Relaxed crystal structures

Mg3Mo2O7 (Cc), relaxed in r2SCAN+U:
{"group": "Cc", "cell": {"a": 18.249, "b": 5.296, "c": 5.367, "beta": 90.61}, "sites": [["Mg", "4a", 0, 0.2633, 0], ["Mg", "4a", 0.1953, 0.2206, 0.9131], ["Mg", "4a", 0.2973, 0.2791, 0.4155], ["Mo", "4a", 0.1016, 0.2523, 0.4637], ["Mo", "4a", 0.3921, 0.2478, 0.969], ["O", "4a", 0.0763, 0.0776, 0.8018], ["O", "4a", 0.1283, 0.4257, 0.1314], ["O", "4a", 0.2042, 0.1322, 0.542], ["O", "4a", 0.2884, 0.3676, 1.0447], ["O", "4a", 0.3617, 0.0779, 0.6553], ["O", "4a", 0.4194, 0.4125, 0.2964], ["O", "4a", 0.4972, 0.1249, 0.8732]]}

Sr3Mo2O7 (C2/c), relaxed in r2SCAN+U:
{"group": "C2/c", "cell": {"a": 20.231, "b": 5.768, "c": 5.684, "beta": 90.1}, "sites": [["Sr", "4e", 0, 0.2461, 0.25], ["Sr", "8f", 0.184, 0.2374, 0.2452], ["Mo", "8f", 0.0985, 0.2521, 0.7482], ["O", "4e", 0, 0.7038, 0.25], ["O", "8f", 0.0881, 0.0095, 0.9989], ["O", "8f", 0.1065, 0.4898, 0.498], ["O", "8f", 0.1964, 0.2056, 0.7534]]}

Mg3Cr2O7 (Cmc21), relaxed in r2SCAN+U:
{"group": "Cmc2_1", "cell": {"a": 17.357, "b": 5.045, "c": 5.226}, "sites": [["Mg", "4a", 0, 0.2338, 0], ["Mg", "8b", 0.1923, 0.2451, 0.137], ["Cr", "8b", 0.1042, 0.2502, 0.5645], ["O", "4a", 0, 0.3732, 0.6107], ["O", "8b", 0.0769, 0.0709, 0.2578], ["O", "8b", 0.1324, 0.4372, 0.8602], ["O", "8b", 0.2042, 0.1309, 0.5167]]}
